Relaxed structures from a DFT study of interstitial B in SiO2 (P3221)

They can include metastable forms, forms that only their symmetry keeps from distorting, and reference structures, such as a clean host or a free molecule. Many lattices were held, and may come from another functional. Learned potentials proposed many of the starting structures, and made any amorphous part.

A supercell with the defect (1 B, 48 O and 24 Si atoms, charge +3), relaxed in r2SCAN:
73
Lattice="0 -8.5203 -5.416 0 8.5203 -5.416 9.8384 0 -5.416" pbc="T T T"
O 8.17 0.594 -13.828
O 8.635 3.206 -13.525
O 6.324 -1.179 -13.268
Si 9.677 4.209 -12.783
Si 7.24 0.001 -12.654
Si 9.676 -4.208 -12.523
O 6.325 1.178 -12.037
O 8.809 5.359 -12.046
O 8.633 -3.206 -11.781
O 3.104 -0.593 -11.46
O 8.175 -0.592 -11.484
O 5.816 3.711 -11.519
Si 3.672 -1.994 -10.925
Si 6.364 2.324 -10.91
Si 8.736 6.434 -10.856
Si 8.627 -1.949 -10.761
O 7.607 -6.319 -10.409
O 5.123 -1.671 -10.259
O 7.811 2.564 -10.259
O 2.754 2.19 -10.168
O 2.746 -2.632 -9.759
O 0.271 1.726 -9.698
O 5.383 1.859 -9.689
O 7.808 5.955 -9.632
O 7.606 -2.196 -9.484
Si 8.627 -6.57 -9.132
Si 1.331 -2.259 -9.087
Si 6.062 -2.194 -9.097
Si 3.925 2.095 -9.118
Si 8.739 2.086 -9.034
Si 6.361 6.196 -8.979
O 5.593 -3.53 -8.384
O 8.052 0.745 -8.361
O 5.812 4.81 -8.372
O 0.726 -3.465 -8.238
O 3.825 0.636 -8.127
O 1.639 -1.036 -8.032
O 3.792 3.204 -7.983
O 5.913 -0.897 -7.874
O 3.854 -5.46 -7.776
O 8.811 3.161 -7.846
Si 4.767 4.284 -7.27
Si 4.771 -4.284 -7.203
Si 2.48 0.001 -7.238
B 4.871 0.001 -7.238
Si 7.261 0 -7.237
O 1.249 -7.345 -6.657
O 3.85 5.46 -6.697
O 5.913 0.898 -6.601
O 3.796 -3.204 -6.49
O 3.825 -0.635 -6.35
O 1.643 1.04 -6.444
O 0.728 3.469 -6.234
O 8.051 -0.744 -6.113
O 5.59 3.531 -6.089
O 0.848 -4.846 -6.003
Si 1.27 -6.297 -5.438
Si 3.925 -2.093 -5.357
Si 6.062 2.195 -5.378
Si 1.334 2.26 -5.387
O 5.382 -1.855 -4.784
O 0.271 -1.726 -4.777
O 0.337 6.805 -4.82
O 2.749 2.632 -4.713
O 2.753 -2.187 -4.307
O 0.34 1.715 -4.238
O 5.126 1.67 -4.214
Si 1.27 -2.222 -3.62
Si 3.675 1.994 -3.548
O 0.849 -3.673 -3.054
O 3.107 0.594 -3.011
O 1.249 -1.173 -2.402
Si 2.181 0.001 -1.821

A supercell with the defect (1 B, 48 O and 24 Si atoms, charge +3), relaxed in HSE06:
73
Lattice="0 -8.5203 -5.416 0 8.5203 -5.416 9.8384 0 -5.416" pbc="T T T"
O 8.186 0.615 -13.808
O 6.34 -1.164 -13.284
Si 9.69 4.208 -12.789
Si 7.255 0.001 -12.653
Si 9.69 -4.207 -12.518
O 6.34 1.166 -12.022
O 8.835 5.353 -12.04
O 8.643 -3.228 -11.761
O 3.107 -0.603 -11.47
O 8.184 -0.615 -11.496
O 5.826 3.698 -11.533
Si 3.664 -2 -10.927
Si 6.363 2.319 -10.909
Si 8.735 6.431 -10.861
Si 8.623 -1.962 -10.757
O 7.588 -6.328 -10.396
O 5.102 -1.671 -10.247
O 2.742 2.176 -10.151
O 7.796 2.57 -10.24
O 2.723 -2.636 -9.779
O 0.256 1.734 -9.714
O 5.369 1.858 -9.703
O 7.796 5.953 -9.65
O 7.588 -2.195 -9.494
Si 8.623 -6.558 -9.133
Si 1.325 -2.246 -9.089
Si 6.051 -2.188 -9.096
Si 3.924 2.099 -9.117
Si 8.735 2.09 -9.03
Si 6.363 6.203 -8.981
O 5.589 -3.515 -8.371
O 5.827 4.824 -8.356
O 8.044 0.761 -8.347
O 0.724 -3.437 -8.221
O 8.642 -5.292 -8.131
O 1.66 -1.019 -8.053
O 3.835 0.652 -8.109
O 3.803 3.223 -8.001
O 5.912 -0.885 -7.883
O 8.836 3.166 -7.85
O 3.863 -5.454 -7.784
Si 4.778 4.286 -7.272
Si 4.777 -4.286 -7.201
Si 2.494 0 -7.238
B 4.876 0 -7.239
Si 7.256 0 -7.239
O 3.863 5.454 -6.69
O 1.255 -7.352 -6.65
O 5.912 0.885 -6.593
O 3.801 -3.223 -6.472
O 3.836 -0.652 -6.368
O 1.662 1.02 -6.422
O 0.726 3.437 -6.255
O 8.045 -0.761 -6.131
O 5.591 3.515 -6.102
O 0.87 -4.852 -6.014
Si 1.27 -6.301 -5.439
Si 3.923 -2.098 -5.358
Si 1.325 2.246 -5.387
Si 6.051 2.186 -5.379
O 5.369 -1.857 -4.772
O 0.255 -1.732 -4.759
O 0.32 6.817 -4.807
O 2.723 2.637 -4.695
O 2.742 -2.173 -4.323
O 0.32 1.705 -4.252
O 5.101 1.67 -4.229
Si 1.27 -2.218 -3.619
Si 3.663 2 -3.547
O 0.87 -3.668 -3.044
O 3.106 0.603 -3.004
O 1.255 -1.167 -2.407
Si 2.185 0 -1.821

A supercell with the defect (1 B, 48 O and 24 Si atoms, charge +3), relaxed in PBEsol:
73
Lattice="0 -8.5203 -5.416 0 8.5203 -5.416 9.8384 0 -5.416" pbc="T T T"
O 8.166 0.562 -13.849
O 8.617 3.186 -13.508
O 6.304 -1.195 -13.243
Si 9.665 4.208 -12.782
Si 7.229 0.002 -12.653
Si 9.664 -4.206 -12.523
O 6.307 1.2 -12.063
O 8.78 5.368 -12.064
O 8.616 -3.186 -11.797
O 8.165 -0.56 -11.457
O 5.815 3.738 -11.501
O 3.099 -0.568 -11.442
Si 3.678 -1.982 -10.927
Si 6.371 2.335 -10.914
Si 8.741 6.436 -10.856
Si 8.63 -1.935 -10.757
O 7.627 -6.317 -10.43
O 5.148 -1.655 -10.285
O 7.835 2.575 -10.281
O 2.774 2.197 -10.198
O 2.776 -2.637 -9.741
O 0.293 1.712 -9.678
O 5.407 1.853 -9.674
O 7.832 5.948 -9.609
O 7.626 -2.202 -9.46
Si 8.631 -6.584 -9.133
Si 1.338 -2.271 -9.091
Si 6.065 -2.199 -9.101
Si 3.933 2.095 -9.123
Si 8.744 2.085 -9.034
Si 6.368 6.189 -8.975
O 5.584 -3.55 -8.406
O 8.054 0.726 -8.385
O 5.811 4.787 -8.387
O 0.725 -3.497 -8.261
O 3.823 0.623 -8.139
O 1.614 -1.05 -8.016
O 3.771 3.196 -7.97
O 5.904 -0.905 -7.866
O 3.839 -5.479 -7.752
O 8.781 3.152 -7.824
Si 4.758 4.285 -7.27
Si 4.762 -4.285 -7.203
Si 2.468 0.001 -7.238
B 4.866 0.001 -7.238
Si 7.261 0 -7.238
O 1.228 -7.33 -6.678
O 3.832 5.478 -6.719
O 5.905 0.907 -6.611
O 3.773 -3.195 -6.504
O 1.618 1.053 -6.458
O 3.823 -0.622 -6.338
O 0.728 3.499 -6.212
O 8.052 -0.726 -6.091
O 5.583 3.551 -6.069
O 0.84 -4.825 -5.985
Si 1.27 -6.29 -5.441
Si 3.932 -2.093 -5.353
Si 6.066 2.2 -5.374
Si 1.342 2.274 -5.382
O 5.405 -1.849 -4.8
O 0.292 -1.71 -4.796
O 0.362 6.805 -4.843
O 2.778 2.641 -4.73
O 2.772 -2.195 -4.278
O 0.365 1.717 -4.214
O 5.15 1.655 -4.19
Si 1.269 -2.228 -3.617
Si 3.681 1.982 -3.546
O 0.839 -3.693 -3.073
O 3.1 0.57 -3.032
O 1.228 -1.189 -2.381
Si 2.169 0.001 -1.821

A supercell with the defect (1 B, 48 O and 24 Si atoms, charge +3), relaxed in RPBE:
73
Lattice="0 -8.5203 -5.416 0 8.5203 -5.416 9.8384 0 -5.416" pbc="T T T"
O 8.168 0.541 -13.86
O 8.611 3.168 -13.473
O 6.286 -1.2 -13.23
Si 9.653 4.218 -12.768
Si 7.222 0.001 -12.652
Si 9.653 -4.215 -12.538
O 6.286 1.203 -12.074
O 8.749 5.386 -12.072
O 8.611 -3.167 -11.831
O 5.807 3.75 -11.498
O 3.111 -0.549 -11.432
O 8.169 -0.539 -11.446
Si 3.69 -1.971 -10.925
Si 6.366 2.339 -10.919
Si 8.645 -1.928 -10.768
Si 8.74 6.448 -10.849
O 7.651 -6.289 -10.429
O 5.18 -1.656 -10.305
O 7.843 2.575 -10.299
O 2.793 2.237 -10.223
O 2.801 -2.623 -9.717
O 0.32 1.705 -9.654
O 5.413 1.853 -9.664
O 7.842 5.947 -9.591
O 7.652 -2.228 -9.46
Si 8.645 -6.591 -9.121
Si 1.342 -2.286 -9.086
Si 6.082 -2.219 -9.112
Si 3.93 2.1 -9.124
Si 8.742 2.075 -9.041
Si 6.366 6.185 -8.97
O 5.592 -3.582 -8.431
O 8.061 0.696 -8.405
O 5.805 4.774 -8.391
O 0.733 -3.549 -8.297
O 3.8 0.601 -8.161
O 1.572 -1.08 -7.972
O 5.902 -0.924 -7.852
O 3.759 3.181 -7.946
O 8.749 3.137 -7.818
O 3.812 -5.482 -7.748
Si 4.749 4.288 -7.261
Si 4.751 -4.286 -7.212
Si 2.438 0.002 -7.237
B 4.853 0.001 -7.237
Si 7.259 0.001 -7.237
O 1.218 -7.328 -6.681
O 3.809 5.483 -6.725
O 5.902 0.927 -6.622
O 3.761 -3.179 -6.528
O 1.575 1.085 -6.501
O 3.8 -0.599 -6.313
O 0.734 3.554 -6.176
O 8.06 -0.694 -6.069
O 0.825 -4.816 -5.979
O 5.591 3.584 -6.043
Si 1.272 -6.283 -5.441
Si 3.93 -2.097 -5.35
Si 6.082 2.221 -5.362
Si 1.343 2.291 -5.388
O 5.413 -1.849 -4.809
O 0.321 -1.703 -4.82
O 2.802 2.629 -4.756
O 0.375 6.806 -4.849
O 2.793 -2.237 -4.251
O 0.377 1.718 -4.209
O 5.179 1.657 -4.169
Si 1.273 -2.237 -3.618
Si 3.69 1.975 -3.549
O 0.824 -3.703 -3.081
O 3.109 0.553 -3.043
O 1.22 -1.193 -2.376
Si 2.17 0.001 -1.821
